Relaxed surfaces of LuIrSi (Pnma)

Miller indices refer to the conventional cell with roughly a = 6.7 Å, b = 4.1 Å, c = 7.4 Å. A slab's termination, or an adsorbate's site, needn't be the most stable one. Unless it was free, the lattice is the bulk crystal's, which may come from another functional.

A (101) slab (8 Ir, 8 Lu and 8 Si atoms), relaxed in RPBE:
24
Lattice="4.1886 0 0 0 10.0731 0 0 0 23.4557" pbc="T T F"
Lu 1.047 4.31 7.678
Si 1.047 7.288 7.706
Lu 3.141 9.467 7.685
Ir 3.141 2.344 8.355
Si 1.047 1.235 8.651
Ir 3.141 6.709 8.76
Ir 1.047 8.889 9.639
Si 3.141 4.343 9.681
Ir 1.047 3.16 10.414
Lu 3.141 0.998 10.789
Lu 1.047 6.09 10.83
Si 3.141 8.085 10.79
Lu 3.141 3.983 12.625
Si 1.047 1.988 12.666
Lu 1.047 9.075 12.667
Ir 3.141 6.913 13.042
Ir 3.141 1.184 13.817
Si 1.047 5.73 13.774
Ir 1.047 3.364 14.696
Si 3.141 8.838 14.805
Ir 1.047 7.729 15.101
Si 3.141 2.785 15.749
Lu 1.047 0.607 15.771
Lu 3.141 5.764 15.778

A (101) slab with O added as an adsorbate (16 Ir, 16 Lu, 1 O and 16 Si atoms), relaxed in RPBE with the first 24 atoms held:
49
Lattice="8.3772 0 0 0 10.0731 0 0 0 23.4557" pbc="T T F"
Lu 1.047 4.31 6.428
Lu 5.236 4.31 6.428
Lu 3.141 9.467 6.435
Lu 7.33 9.467 6.435
Si 1.047 7.288 6.456
Si 5.236 7.288 6.456
Ir 3.141 2.344 7.105
Ir 7.33 2.344 7.105
Si 1.047 1.235 7.401
Si 5.236 1.235 7.401
Ir 3.141 6.709 7.51
Ir 7.33 6.709 7.51
Si 3.141 4.343 8.431
Si 7.33 4.343 8.431
Ir 1.047 8.889 8.389
Ir 5.236 8.889 8.389
Ir 1.047 3.16 9.164
Ir 5.236 3.16 9.164
Lu 3.141 0.998 9.539
Lu 7.33 0.998 9.539
Si 3.141 8.085 9.54
Si 7.33 8.085 9.54
Lu 1.047 6.09 9.58
Lu 5.236 6.09 9.58
Si 1.028 1.983 11.428
Si 5.255 1.983 11.428
Lu 3.141 3.963 11.356
Lu 7.33 3.976 11.375
Lu 1.024 9.091 11.436
Lu 5.259 9.091 11.436
Ir 3.141 6.895 11.795
Ir 7.33 6.882 11.801
Ir 3.141 1.18 12.437
Si 1.046 5.71 12.521
Si 5.237 5.71 12.521
Ir 7.33 1.153 12.564
Ir 1.056 3.327 13.497
Ir 5.227 3.327 13.497
Si 3.142 8.788 13.487
Si 7.33 8.875 13.642
Ir 1.041 7.724 13.853
Ir 5.242 7.724 13.852
Si 3.142 2.75 14.496
Si 7.33 2.725 14.466
Lu 3.142 5.738 14.504
Lu 7.33 5.734 14.515
Lu 1.231 0.597 14.698
Lu 5.052 0.597 14.698
O 3.142 1.399 15.63

A (101) slab with O added as an adsorbate (16 Ir, 16 Lu, 1 O and 16 Si atoms), relaxed in RPBE with the first 24 atoms held:
49
Lattice="8.3772 0 0 0 10.0731 0 0 0 23.4557" pbc="T T F"
Lu 1.047 4.31 6.428
Lu 5.236 4.31 6.428
Lu 3.141 9.467 6.435
Lu 7.33 9.467 6.435
Si 1.047 7.288 6.456
Si 5.236 7.288 6.456
Ir 3.141 2.344 7.105
Ir 7.33 2.344 7.105
Si 1.047 1.235 7.401
Si 5.236 1.235 7.401
Ir 3.141 6.709 7.51
Ir 7.33 6.709 7.51
Si 3.141 4.343 8.431
Si 7.33 4.343 8.431
Ir 1.047 8.889 8.389
Ir 5.236 8.889 8.389
Ir 1.047 3.16 9.164
Ir 5.236 3.16 9.164
Lu 3.141 0.998 9.539
Lu 7.33 0.998 9.539
Si 3.141 8.085 9.54
Si 7.33 8.085 9.54
Lu 1.047 6.09 9.58
Lu 5.236 6.09 9.58
Lu 3.142 3.967 11.343
Si 1.036 1.981 11.43
Si 5.247 1.98 11.432
Lu 7.329 3.973 11.358
Lu 1.004 9.099 11.451
Lu 5.279 9.099 11.451
Ir 3.142 6.894 11.79
Ir 7.33 6.859 11.802
Ir 3.141 1.163 12.494
Ir 7.331 1.177 12.521
Si 1.054 5.7 12.519
Si 5.23 5.701 12.52
Ir 1.003 3.334 13.473
Ir 5.278 3.333 13.475
Si 3.141 8.797 13.469
Si 7.33 8.885 13.69
Ir 1.031 7.725 13.838
Ir 5.252 7.726 13.839
Si 3.14 2.935 14.312
Lu 7.33 5.631 14.486
Lu 3.142 5.858 14.543
Si 7.329 2.564 14.556
Lu 1.364 0.558 14.914
Lu 4.904 0.559 14.923
O 3.131 0.694 15.967

A (101) slab with O2H added as an adsorbate (1 H, 16 Ir, 16 Lu, 2 O and 16 Si atoms), relaxed in RPBE with the first 24 atoms held:
51
Lattice="8.3772 0 0 0 10.0731 0 0 0 23.4557" pbc="T T F"
Lu 1.047 4.31 6.428
Lu 5.236 4.31 6.428
Lu 3.141 9.467 6.435
Lu 7.33 9.467 6.435
Si 1.047 7.288 6.456
Si 5.236 7.288 6.456
Ir 3.141 2.344 7.105
Ir 7.33 2.344 7.105
Si 1.047 1.235 7.401
Si 5.236 1.235 7.401
Ir 3.141 6.709 7.51
Ir 7.33 6.709 7.51
Si 3.141 4.343 8.431
Si 7.33 4.343 8.431
Ir 1.047 8.889 8.389
Ir 5.236 8.889 8.389
Ir 1.047 3.16 9.164
Ir 5.236 3.16 9.164
Lu 3.141 0.998 9.539
Lu 7.33 0.998 9.539
Si 3.141 8.085 9.54
Si 7.33 8.085 9.54
Lu 1.047 6.09 9.58
Lu 5.236 6.09 9.58
Si 1.047 1.989 11.384
Si 5.236 1.987 11.377
Lu 3.142 3.995 11.375
Lu 7.329 3.995 11.375
Lu 1.048 9.078 11.427
Lu 5.236 9.075 11.429
Ir 3.144 6.882 11.871
Ir 7.328 6.882 11.871
Ir 3.142 1.163 12.537
Ir 7.329 1.163 12.537
Si 1.047 5.758 12.497
Si 5.236 5.74 12.562
Ir 1.047 3.373 13.396
Ir 5.235 3.367 13.379
Si 3.133 8.878 13.525
Si 7.339 8.878 13.525
Ir 5.236 7.827 13.836
Ir 1.047 7.805 13.868
Si 3.148 2.785 14.437
Si 7.323 2.786 14.436
Lu 1.047 0.627 14.493
Lu 5.235 0.636 14.502
Lu 3.003 5.706 14.825
Lu 7.471 5.706 14.826
O 1.048 6.123 15.584
O 5.239 6.036 15.823
H 5.239 6.736 16.501

A (101) slab with O2H added as an adsorbate (1 H, 16 Ir, 16 Lu, 2 O and 16 Si atoms), relaxed in RPBE with the first 24 atoms held:
51
Lattice="8.3772 0 0 0 10.0731 0 0 0 23.4557" pbc="T T F"
Lu 1.047 4.31 6.428
Lu 5.236 4.31 6.428
Lu 3.141 9.467 6.435
Lu 7.33 9.467 6.435
Si 1.047 7.288 6.456
Si 5.236 7.288 6.456
Ir 3.141 2.344 7.105
Ir 7.33 2.344 7.105
Si 1.047 1.235 7.401
Si 5.236 1.235 7.401
Ir 3.141 6.709 7.51
Ir 7.33 6.709 7.51
Si 3.141 4.343 8.431
Si 7.33 4.343 8.431
Ir 1.047 8.889 8.389
Ir 5.236 8.889 8.389
Ir 1.047 3.16 9.164
Ir 5.236 3.16 9.164
Lu 3.141 0.998 9.539
Lu 7.33 0.998 9.539
Si 3.141 8.085 9.54
Si 7.33 8.085 9.54
Lu 1.047 6.09 9.58
Lu 5.236 6.09 9.58
Lu 3.142 3.965 11.348
Lu 7.33 3.955 11.343
Si 1.062 1.982 11.437
Si 5.221 1.982 11.437
Lu 1.025 9.101 11.447
Lu 5.258 9.1 11.447
Ir 3.141 6.883 11.798
Ir 7.33 6.865 11.808
Ir 7.331 1.173 12.431
Ir 3.142 1.115 12.54
Si 1.051 5.684 12.515
Si 5.232 5.684 12.515
Ir 0.992 3.298 13.534
Ir 5.29 3.297 13.535
Si 3.141 8.826 13.517
Si 7.33 8.803 13.58
Ir 1.043 7.713 13.843
Ir 5.239 7.713 13.843
Si 3.141 2.868 14.282
Si 7.33 2.53 14.534
Lu 7.33 5.59 14.467
Lu 3.142 5.827 14.529
Lu 1.105 0.516 14.946
Lu 5.173 0.514 14.945
O 7.334 1.229 15.682
O 3.146 0.575 16.137
H 3.149 0.645 17.106
